Relaxed structures from a DFT study of HfCp2Cl2 adsorbed on bare TiN(100)

They can include metastable forms and reference structures, such as a clean host or a free molecule. Learned potentials proposed many of the starting structures, and made any amorphous part.

A slab (C10Cl2H10HfN52Ti52), relaxed in r2SCAN+rVV10 with the first 52 atoms held:
127
Lattice="10.77 0 0 0 10.77 0 0 0 27" pbc="T T F"
N 0 0 5
Ti 2.071 0.414 5
N 4.142 0.828 5
Ti 6.213 1.243 5
N 8.285 1.657 5
Ti 10.356 2.071 5
N 1.657 2.485 5
Ti 3.728 2.9 5
N 5.799 3.314 5
Ti 7.87 3.728 5
N 9.941 4.142 5
Ti 1.243 4.557 5
N 3.314 4.971 5
Ti 5.385 5.385 5
N 7.456 5.799 5
Ti 9.527 6.213 5
N 0.828 6.628 5
Ti 2.9 7.042 5
N 4.971 7.456 5
Ti 7.042 7.87 5
N 9.113 8.285 5
Ti 0.414 8.699 5
N 2.485 9.113 5
Ti 4.557 9.527 5
N 6.628 9.941 5
Ti 8.699 10.356 5
Ti 0 0 7.112
N 2.071 0.414 7.112
Ti 4.142 0.828 7.112
N 6.213 1.243 7.112
Ti 8.285 1.657 7.112
N 10.356 2.071 7.112
Ti 1.657 2.485 7.112
N 3.728 2.9 7.112
Ti 5.799 3.314 7.112
N 7.87 3.728 7.112
Ti 9.941 4.142 7.112
N 1.243 4.557 7.112
Ti 3.314 4.971 7.112
N 5.385 5.385 7.112
Ti 7.456 5.799 7.112
N 9.527 6.213 7.112
Ti 0.828 6.628 7.112
N 2.9 7.042 7.112
Ti 4.971 7.456 7.112
N 7.042 7.87 7.112
Ti 9.113 8.285 7.112
N 0.414 8.699 7.112
Ti 2.485 9.113 7.112
N 4.557 9.527 7.112
Ti 6.628 9.941 7.112
N 8.699 10.356 7.112
Ti 2.073 0.413 9.222
N 4.144 0.828 9.238
Ti 6.214 1.245 9.22
N 8.284 1.657 9.238
Ti 10.356 2.068 9.22
N 1.656 2.486 9.238
Ti 3.728 2.9 9.222
N 5.8 3.315 9.239
Ti 7.867 3.744 9.221
N 9.939 4.145 9.235
Ti 1.24 4.557 9.219
N 3.316 4.972 9.239
Ti 5.398 5.388 9.226
Ti 9.512 6.226 9.239
N 0.825 6.627 9.237
Ti 2.9 7.042 9.219
N 4.975 7.456 9.242
Ti 7.057 7.859 9.233
Ti 0.403 8.695 9.228
N 2.484 9.111 9.239
Ti 4.56 9.527 9.221
N 6.63 9.938 9.24
Ti 8.702 10.34 9.22
N 0 10.768 9.239
N 7.456 5.801 9.254
N 9.113 8.284 9.252
Ti 0 0.002 11.23
Ti 4.144 0.828 11.229
Ti 8.284 1.657 11.223
Ti 1.656 2.487 11.229
Ti 5.801 3.314 11.231
Ti 9.94 4.14 11.22
Ti 3.314 4.972 11.228
Ti 0.829 6.624 11.224
Ti 4.972 7.455 11.231
Ti 2.487 9.112 11.228
Ti 6.628 9.941 11.23
Ti 7.459 5.799 11.313
Ti 9.114 8.289 11.31
N 8.697 10.373 11.339
N 2.073 0.415 11.383
N 6.215 1.244 11.382
N 10.356 2.071 11.383
N 3.727 2.899 11.382
N 7.874 3.715 11.352
N 1.242 4.555 11.379
N 5.372 5.381 11.358
N 9.54 6.209 11.374
N 2.9 7.041 11.384
N 7.029 7.876 11.356
N 0.427 8.701 11.369
N 4.557 9.529 11.385
H 10.188 4.605 13.921
H 0.632 7.008 13.917
Cl 7.319 5.595 13.981
Cl 8.992 8.709 13.953
C 10.418 5.208 14.786
C 0.289 6.455 14.781
H 5.967 8.325 15.413
Hf 8.706 6.878 15.586
C 10.055 4.893 16.122
C 0.337 6.939 16.115
C 6.602 7.999 16.223
H 9.559 3.992 16.447
H 0.777 7.872 16.435
H 5.901 5.916 16.599
H 7.935 9.755 16.551
C 6.572 6.723 16.845
C 7.646 8.752 16.82
C 10.511 5.955 16.947
C 7.606 6.683 17.803
C 8.27 7.938 17.789
H 10.427 6.002 18.021
H 7.853 5.841 18.432
H 9.112 8.219 18.403

A slab (C10Cl2H10HfN52Ti52), relaxed in r2SCAN+rVV10 with the first 52 atoms held:
127
Lattice="10.77 0 0 0 10.77 0 0 0 27" pbc="T T F"
N 0 0 5
Ti 2.071 0.414 5
N 4.142 0.828 5
Ti 6.213 1.243 5
N 8.285 1.657 5
Ti 10.356 2.071 5
N 1.657 2.485 5
Ti 3.728 2.9 5
N 5.799 3.314 5
Ti 7.87 3.728 5
N 9.941 4.142 5
Ti 1.243 4.557 5
N 3.314 4.971 5
Ti 5.385 5.385 5
N 7.456 5.799 5
Ti 9.527 6.213 5
N 0.828 6.628 5
Ti 2.9 7.042 5
N 4.971 7.456 5
Ti 7.042 7.87 5
N 9.113 8.285 5
Ti 0.414 8.699 5
N 2.485 9.113 5
Ti 4.557 9.527 5
N 6.628 9.941 5
Ti 8.699 10.356 5
Ti 0 0 7.112
N 2.071 0.414 7.112
Ti 4.142 0.828 7.112
N 6.213 1.243 7.112
Ti 8.285 1.657 7.112
N 10.356 2.071 7.112
Ti 1.657 2.485 7.112
N 3.728 2.9 7.112
Ti 5.799 3.314 7.112
N 7.87 3.728 7.112
Ti 9.941 4.142 7.112
N 1.243 4.557 7.112
Ti 3.314 4.971 7.112
N 5.385 5.385 7.112
Ti 7.456 5.799 7.112
N 9.527 6.213 7.112
Ti 0.828 6.628 7.112
N 2.9 7.042 7.112
Ti 4.971 7.456 7.112
N 7.042 7.87 7.112
Ti 9.113 8.285 7.112
N 0.414 8.699 7.112
Ti 2.485 9.113 7.112
N 4.557 9.527 7.112
Ti 6.628 9.941 7.112
N 8.699 10.356 7.112
Ti 2.054 0.425 9.239
N 4.139 0.828 9.235
Ti 6.214 1.243 9.219
N 8.289 1.657 9.241
Ti 10.372 2.061 9.233
Ti 3.716 2.897 9.223
N 5.798 3.313 9.239
Ti 7.875 3.728 9.22
N 9.944 4.139 9.241
Ti 1.246 4.54 9.224
N 3.314 4.969 9.24
Ti 5.386 5.384 9.222
N 7.458 5.798 9.238
Ti 9.529 6.216 9.22
N 0.829 6.628 9.239
Ti 2.899 7.039 9.221
N 4.97 7.456 9.238
Ti 7.041 7.87 9.222
N 9.114 8.286 9.239
Ti 0.413 8.714 9.226
N 2.483 9.116 9.235
Ti 4.553 9.527 9.218
N 6.629 9.942 9.238
Ti 8.711 10.358 9.223
N 0 0.002 9.253
N 1.657 2.484 9.253
Ti 4.144 0.828 11.22
Ti 8.285 1.657 11.231
Ti 5.802 3.312 11.227
Ti 9.944 4.141 11.231
Ti 3.314 4.97 11.231
Ti 7.458 5.798 11.229
Ti 0.829 6.627 11.226
Ti 4.97 7.457 11.23
Ti 9.113 8.284 11.231
Ti 2.489 9.113 11.222
Ti 6.626 9.942 11.226
Ti 1.661 2.483 11.313
N 8.681 10.35 11.342
Ti 10.766 10.768 11.311
N 2.082 0.406 11.374
N 6.213 1.241 11.384
N 10.345 2.08 11.356
N 3.744 2.902 11.354
N 7.871 3.729 11.384
N 1.242 4.569 11.357
N 5.387 5.385 11.382
N 9.528 6.214 11.382
N 2.901 7.041 11.382
N 7.041 7.87 11.382
N 0.417 8.688 11.366
N 4.557 9.525 11.377
H 2.148 9.241 13.814
H 3.873 0.542 13.922
Cl 1.775 2.706 13.98
Cl 10.362 10.707 13.958
C 2.521 9.733 14.701
C 3.409 0.047 14.761
H 9.633 2.961 15.474
Hf 1.185 0.907 15.579
C 2.089 9.434 16.021
C 3.543 0.444 16.117
C 10.152 2.446 16.267
H 1.408 8.644 16.299
H 8.972 0.572 16.502
H 4.168 1.244 16.483
H 1.086 3.814 16.719
C 9.806 1.183 16.808
C 0.564 2.892 16.919
C 2.747 10.335 16.899
C 0.009 0.837 17.769
C 0.952 1.896 17.84
H 2.662 10.344 17.973
H 0.035 10.694 18.344
H 1.82 1.933 18.481

A slab (C10Cl2H10HfN52Ti52), relaxed in r2SCAN+rVV10 with the first 52 atoms held:
127
Lattice="10.77 0 0 0 10.77 0 0 0 27" pbc="T T F"
N 0 0 5
Ti 2.071 0.414 5
N 4.142 0.828 5
Ti 6.213 1.243 5
N 8.285 1.657 5
Ti 10.356 2.071 5
N 1.657 2.485 5
Ti 3.728 2.9 5
N 5.799 3.314 5
Ti 7.87 3.728 5
N 9.941 4.142 5
Ti 1.243 4.557 5
N 3.314 4.971 5
Ti 5.385 5.385 5
N 7.456 5.799 5
Ti 9.527 6.213 5
N 0.828 6.628 5
Ti 2.9 7.042 5
N 4.971 7.456 5
Ti 7.042 7.87 5
N 9.113 8.285 5
Ti 0.414 8.699 5
N 2.485 9.113 5
Ti 4.557 9.527 5
N 6.628 9.941 5
Ti 8.699 10.356 5
Ti 0 0 7.112
N 2.071 0.414 7.112
Ti 4.142 0.828 7.112
N 6.213 1.243 7.112
Ti 8.285 1.657 7.112
N 10.356 2.071 7.112
Ti 1.657 2.485 7.112
N 3.728 2.9 7.112
Ti 5.799 3.314 7.112
N 7.87 3.728 7.112
Ti 9.941 4.142 7.112
N 1.243 4.557 7.112
Ti 3.314 4.971 7.112
N 5.385 5.385 7.112
Ti 7.456 5.799 7.112
N 9.527 6.213 7.112
Ti 0.828 6.628 7.112
N 2.9 7.042 7.112
Ti 4.971 7.456 7.112
N 7.042 7.87 7.112
Ti 9.113 8.285 7.112
N 0.414 8.699 7.112
Ti 2.485 9.113 7.112
N 4.557 9.527 7.112
Ti 6.628 9.941 7.112
N 8.699 10.356 7.112
Ti 2.051 0.388 9.225
N 4.136 0.825 9.232
Ti 6.218 1.249 9.211
N 8.287 1.654 9.232
Ti 10.357 2.049 9.209
N 1.657 2.484 9.232
Ti 3.734 2.895 9.213
N 5.799 3.313 9.23
Ti 7.865 3.733 9.213
N 9.941 4.144 9.233
Ti 1.241 4.579 9.209
N 3.311 4.973 9.231
Ti 5.381 5.377 9.21
N 7.462 5.802 9.232
Ti 9.547 6.241 9.227
Ti 2.871 7.052 9.221
N 4.971 7.456 9.231
Ti 7.065 7.872 9.223
Ti 4.536 9.526 9.223
N 6.628 9.942 9.233
Ti 8.727 10.344 9.224
N 0.825 6.636 9.259
N 9.123 8.29 9.261
N 2.475 9.108 9.26
N 0.002 10.762 9.259
Ti 0.412 8.699 9.427
Ti 4.142 0.845 11.215
Ti 8.273 1.66 11.218
Ti 1.664 2.495 11.209
Ti 5.798 3.313 11.223
Ti 9.934 4.134 11.21
Ti 3.325 4.968 11.217
Ti 7.457 5.779 11.214
Ti 4.985 7.437 11.205
Ti 6.611 9.96 11.209
Ti 10.759 0.056 11.35
N 10.349 2.104 11.294
N 1.249 4.525 11.297
N 2.932 7.032 11.334
N 7.028 7.866 11.348
Ti 9.073 8.282 11.3
Ti 2.527 9.114 11.291
N 8.666 10.365 11.343
N 2.087 0.433 11.357
N 6.208 1.245 11.375
N 3.73 2.901 11.375
N 7.868 3.726 11.375
N 5.39 5.382 11.374
N 9.511 6.195 11.366
Ti 0.842 6.573 11.35
N 4.566 9.53 11.358
N 0.418 8.701 11.775
H 7.894 8.274 13.288
H 3.704 8.82 13.372
Cl 10.535 0.502 13.77
Cl 1.101 6.152 13.773
H 2.469 0.37 13.912
Hf 0.421 8.704 14.049
H 9.254 6.131 14.126
C 8.605 8.251 14.108
C 3.004 8.999 14.179
C 2.43 10.246 14.513
C 9.235 7.092 14.611
H 8.444 10.302 14.945
C 8.817 9.298 15.038
C 2.701 8.09 15.225
H 3.014 7.063 15.273
C 1.735 10.094 15.73
C 9.885 7.433 15.811
C 9.61 8.801 16.082
H 1.17 0.095 16.228
C 1.927 8.764 16.178
H 10.476 6.764 16.416
H 9.943 9.36 16.942
H 1.542 8.338 17.091

A slab (C10Cl2H10HfN52Ti52), relaxed in r2SCAN+rVV10 with the first 52 atoms held:
127
Lattice="10.77 0 0 0 10.77 0 0 0 27" pbc="T T F"
N 0 0 5
Ti 2.071 0.414 5
N 4.142 0.828 5
Ti 6.213 1.243 5
N 8.285 1.657 5
Ti 10.356 2.071 5
N 1.657 2.485 5
Ti 3.728 2.9 5
N 5.799 3.314 5
Ti 7.87 3.728 5
N 9.941 4.142 5
Ti 1.243 4.557 5
N 3.314 4.971 5
Ti 5.385 5.385 5
N 7.456 5.799 5
Ti 9.527 6.213 5
N 0.828 6.628 5
Ti 2.9 7.042 5
N 4.971 7.456 5
Ti 7.042 7.87 5
N 9.113 8.285 5
Ti 0.414 8.699 5
N 2.485 9.113 5
Ti 4.557 9.527 5
N 6.628 9.941 5
Ti 8.699 10.356 5
Ti 0 0 7.112
N 2.071 0.414 7.112
Ti 4.142 0.828 7.112
N 6.213 1.243 7.112
Ti 8.285 1.657 7.112
N 10.356 2.071 7.112
Ti 1.657 2.485 7.112
N 3.728 2.9 7.112
Ti 5.799 3.314 7.112
N 7.87 3.728 7.112
Ti 9.941 4.142 7.112
N 1.243 4.557 7.112
Ti 3.314 4.971 7.112
N 5.385 5.385 7.112
Ti 7.456 5.799 7.112
N 9.527 6.213 7.112
Ti 0.828 6.628 7.112
N 2.9 7.042 7.112
Ti 4.971 7.456 7.112
N 7.042 7.87 7.112
Ti 9.113 8.285 7.112
N 0.414 8.699 7.112
Ti 2.485 9.113 7.112
N 4.557 9.527 7.112
Ti 6.628 9.941 7.112
N 8.699 10.356 7.112
N 0 0.002 9.24
Ti 2.068 0.43 9.223
N 4.14 0.832 9.241
Ti 6.209 1.243 9.22
N 8.286 1.658 9.239
Ti 10.368 2.074 9.225
Ti 3.712 2.91 9.233
N 5.795 3.313 9.241
Ti 7.87 3.728 9.219
N 9.945 4.143 9.236
Ti 1.259 4.545 9.239
Ti 5.372 5.382 9.224
N 7.455 5.798 9.239
Ti 9.531 6.214 9.218
N 0.831 6.625 9.236
Ti 2.902 7.026 9.224
N 4.97 7.455 9.239
Ti 7.043 7.87 9.222
N 9.114 8.285 9.238
Ti 0.414 8.701 9.221
N 2.485 9.113 9.239
Ti 4.556 9.525 9.22
N 6.626 9.942 9.238
Ti 8.697 10.357 9.222
N 1.657 2.487 9.253
N 3.314 4.969 9.253
Ti 0 0 11.231
Ti 4.141 0.829 11.23
Ti 8.283 1.658 11.227
Ti 5.799 3.314 11.231
Ti 9.941 4.144 11.222
Ti 7.457 5.798 11.227
Ti 0.827 6.628 11.222
Ti 4.97 7.457 11.23
Ti 9.114 8.284 11.23
Ti 2.486 9.114 11.225
Ti 6.626 9.943 11.229
Ti 1.655 2.486 11.313
Ti 3.316 4.972 11.311
N 5.402 5.39 11.346
N 2.072 0.4 11.351
N 6.213 1.241 11.384
N 10.341 2.069 11.359
N 3.74 2.891 11.356
N 7.871 3.729 11.384
N 1.232 4.564 11.376
N 9.528 6.215 11.378
N 2.897 7.053 11.362
N 7.043 7.871 11.382
N 0.413 8.7 11.383
N 4.556 9.527 11.382
N 8.697 10.356 11.382
H 10.207 4.241 13.947
H 1.004 6.433 13.918
Cl 1.622 2.188 13.971
Cl 3.658 5.078 13.962
C 10.64 4.735 14.804
C 0.683 5.878 14.788
H 4.606 2.102 15.405
Hf 2.147 3.987 15.589
C 10.539 4.274 16.143
C 1.102 6.149 16.117
C 4.061 2.56 16.216
H 1.729 6.972 16.427
H 9.975 3.417 16.477
H 5.112 4.505 16.487
H 2.464 1.065 16.652
C 4.325 3.831 16.785
C 2.922 2.016 16.869
C 0.509 5.172 16.959
C 2.478 2.959 17.821
C 3.343 4.083 17.766
H 0.599 5.125 18.032
H 3.261 4.979 18.363
H 1.623 2.846 18.47

A slab (C10Cl2H10HfN52Ti52), relaxed in rev-vdW-DF2 with the first 52 atoms held:
127
Lattice="10.7851 0 0 0 10.7851 0 0 0 27.0378" pbc="T T F"
N 0 0 5.007
Ti 2.074 0.415 5.007
N 4.148 0.829 5.007
Ti 6.222 1.245 5.007
N 8.297 1.659 5.007
Ti 10.37 2.074 5.007
N 1.659 2.489 5.007
Ti 3.733 2.904 5.007
N 5.807 3.319 5.007
Ti 7.881 3.733 5.007
N 9.955 4.148 5.007
Ti 1.245 4.563 5.007
N 3.319 4.978 5.007
Ti 5.393 5.393 5.007
N 7.466 5.807 5.007
Ti 9.54 6.222 5.007
N 0.829 6.637 5.007
Ti 2.904 7.052 5.007
N 4.978 7.466 5.007
Ti 7.052 7.881 5.007
N 9.126 8.297 5.007
Ti 0.415 8.711 5.007
N 2.489 9.126 5.007
Ti 4.563 9.54 5.007
N 6.637 9.955 5.007
Ti 8.711 10.37 5.007
Ti 0 0 7.122
N 2.074 0.415 7.122
Ti 4.148 0.829 7.122
N 6.222 1.245 7.122
Ti 8.297 1.659 7.122
N 10.37 2.074 7.122
Ti 1.659 2.489 7.122
N 3.733 2.904 7.122
Ti 5.807 3.319 7.122
N 7.881 3.733 7.122
Ti 9.955 4.148 7.122
N 1.245 4.563 7.122
Ti 3.319 4.978 7.122
N 5.393 5.393 7.122
Ti 7.466 5.807 7.122
N 9.54 6.222 7.122
Ti 0.829 6.637 7.122
N 2.904 7.052 7.122
Ti 4.978 7.466 7.122
N 7.052 7.881 7.122
Ti 9.126 8.297 7.122
N 0.415 8.711 7.122
Ti 2.489 9.126 7.122
N 4.563 9.54 7.122
Ti 6.637 9.955 7.122
N 8.711 10.37 7.122
Ti 2.071 0.43 9.229
Ti 6.219 1.245 9.23
Ti 10.381 2.077 9.237
Ti 3.719 2.914 9.242
Ti 7.881 3.733 9.228
Ti 1.259 4.551 9.247
Ti 5.38 5.39 9.236
Ti 9.543 6.222 9.229
N 0.832 6.634 9.249
Ti 2.907 7.037 9.229
Ti 7.052 7.881 9.231
Ti 0.414 8.713 9.228
Ti 4.563 9.539 9.229
Ti 8.71 10.371 9.231
N 0 0.001 9.252
N 4.146 0.833 9.253
N 8.297 1.661 9.253
N 1.659 2.49 9.263
N 5.803 3.318 9.255
N 9.959 4.148 9.251
N 3.318 4.976 9.264
N 7.465 5.806 9.253
N 4.977 7.465 9.252
N 9.126 8.296 9.252
N 2.489 9.126 9.251
N 6.636 9.956 9.252
Ti 4.148 0.83 11.244
Ti 8.294 1.66 11.243
Ti 5.807 3.319 11.245
Ti 9.954 4.151 11.239
Ti 7.466 5.807 11.244
Ti 0.832 6.639 11.235
Ti 4.976 7.467 11.244
Ti 9.127 8.295 11.244
Ti 2.489 9.126 11.237
Ti 6.635 9.956 11.245
Ti 0 10.783 11.245
Ti 1.658 2.484 11.317
Ti 3.316 4.978 11.319
N 2.075 0.398 11.355
N 6.222 1.243 11.399
N 10.359 2.071 11.386
N 3.746 2.899 11.374
N 7.881 3.734 11.399
N 1.233 4.567 11.39
N 5.404 5.397 11.376
N 9.541 6.223 11.397
N 2.901 7.065 11.365
N 7.053 7.882 11.396
N 0.415 8.711 11.397
N 4.562 9.54 11.396
N 8.709 10.369 11.397
Cl 1.808 2.045 13.976
Cl 3.416 5.225 14.009
H 0.473 6.075 14.029
H 10.105 3.641 14.125
C 0.325 5.472 14.922
C 10.499 4.204 14.97
H 4.899 2.427 15.296
Hf 2.136 3.853 15.627
C 4.294 2.741 16.144
C 0.765 5.812 16.234
C 10.55 3.734 16.314
H 2.99 0.957 16.515
H 5.001 4.834 16.514
H 1.261 6.736 16.521
H 10.154 2.787 16.674
C 3.283 1.968 16.783
C 4.344 4.011 16.783
C 0.389 4.745 17.1
C 2.697 2.767 17.794
C 3.353 4.032 17.793
H 0.543 4.713 18.174
H 1.886 2.465 18.454
H 3.131 4.869 18.451

A slab (C10Cl2H10HfN52Ti52), relaxed in vdW-DF2 with the first 52 atoms held:
127
Lattice="11.0371 0 0 0 11.0371 0 0 0 27.6696" pbc="T T F"
N 0 0 5.124
Ti 2.122 0.424 5.124
N 4.245 0.849 5.124
Ti 6.367 1.274 5.124
N 8.491 1.698 5.124
Ti 10.613 2.122 5.124
N 1.698 2.547 5.124
Ti 3.821 2.972 5.124
N 5.943 3.396 5.124
Ti 8.065 3.821 5.124
N 10.188 4.245 5.124
Ti 1.274 4.67 5.124
N 3.396 5.094 5.124
Ti 5.519 5.519 5.124
N 7.641 5.943 5.124
Ti 9.763 6.367 5.124
N 0.849 6.792 5.124
Ti 2.972 7.217 5.124
N 5.094 7.641 5.124
Ti 7.217 8.065 5.124
N 9.339 8.491 5.124
Ti 0.424 8.915 5.124
N 2.547 9.339 5.124
Ti 4.67 9.763 5.124
N 6.792 10.188 5.124
Ti 8.915 10.613 5.124
Ti 0 0 7.288
N 2.122 0.424 7.288
Ti 4.245 0.849 7.288
N 6.367 1.274 7.288
Ti 8.491 1.698 7.288
N 10.613 2.122 7.288
Ti 1.698 2.547 7.288
N 3.821 2.972 7.288
Ti 5.943 3.396 7.288
N 8.065 3.821 7.288
Ti 10.188 4.245 7.288
N 1.274 4.67 7.288
Ti 3.396 5.094 7.288
N 5.519 5.519 7.288
Ti 7.641 5.943 7.288
N 9.763 6.367 7.288
Ti 0.849 6.792 7.288
N 2.972 7.217 7.288
Ti 5.094 7.641 7.288
N 7.217 8.065 7.288
Ti 9.339 8.491 7.288
N 0.424 8.915 7.288
Ti 2.547 9.339 7.288
N 4.67 9.763 7.288
Ti 6.792 10.188 7.288
N 8.915 10.613 7.288
Ti 6.363 1.274 9.446
Ti 8.065 3.82 9.444
Ti 9.767 6.368 9.445
Ti 7.218 8.065 9.448
Ti 0.424 8.918 9.446
Ti 4.669 9.761 9.446
Ti 8.913 10.613 9.449
N 0 0.001 9.479
Ti 2.12 0.445 9.453
N 4.243 0.852 9.481
N 8.491 1.699 9.48
Ti 10.627 2.125 9.455
N 1.698 2.548 9.489
Ti 3.802 2.985 9.467
N 5.939 3.395 9.482
N 10.192 4.246 9.477
Ti 1.294 4.655 9.47
N 3.396 5.092 9.489
Ti 5.503 5.515 9.456
N 7.64 5.942 9.48
N 0.851 6.789 9.477
Ti 2.975 7.197 9.452
N 5.094 7.64 9.479
N 9.34 8.49 9.479
N 2.547 9.339 9.479
N 6.791 10.189 9.479
Ti 4.245 0.848 11.514
Ti 8.49 1.699 11.512
Ti 5.944 3.394 11.515
Ti 10.185 4.248 11.506
Ti 7.64 5.941 11.512
Ti 0.849 6.794 11.506
Ti 5.095 7.645 11.514
Ti 9.339 8.488 11.515
Ti 2.548 9.34 11.508
Ti 6.791 10.19 11.515
Ti 11.036 11.033 11.514
N 2.123 0.41 11.623
N 10.599 2.119 11.631
Ti 1.694 2.544 11.594
N 3.833 2.964 11.634
N 1.261 4.677 11.647
Ti 3.398 5.097 11.594
N 5.533 5.524 11.626
N 2.969 7.23 11.627
N 6.368 1.272 11.654
N 8.066 3.821 11.654
N 9.764 6.369 11.653
N 7.218 8.066 11.65
N 0.423 8.914 11.653
N 4.67 9.763 11.651
N 8.913 10.612 11.651
Cl 1.665 2.228 14.374
Cl 3.624 5.287 14.378
H 10.382 4.323 14.53
H 0.794 6.587 14.6
C 10.841 4.761 15.403
C 0.565 5.95 15.44
H 4.871 2.294 15.749
Hf 2.218 4.028 16.05
C 4.308 2.672 16.588
C 10.816 4.2 16.717
C 1.028 6.147 16.778
H 5.228 4.678 16.95
H 2.841 1.032 16.992
H 10.296 3.302 17.013
H 1.617 6.98 17.128
C 3.229 2.005 17.244
C 4.495 3.936 17.223
C 0.514 5.076 17.573
C 3.521 4.061 18.249
C 2.738 2.864 18.263
H 0.643 4.961 18.637
H 1.923 2.647 18.936
H 3.401 4.908 18.907
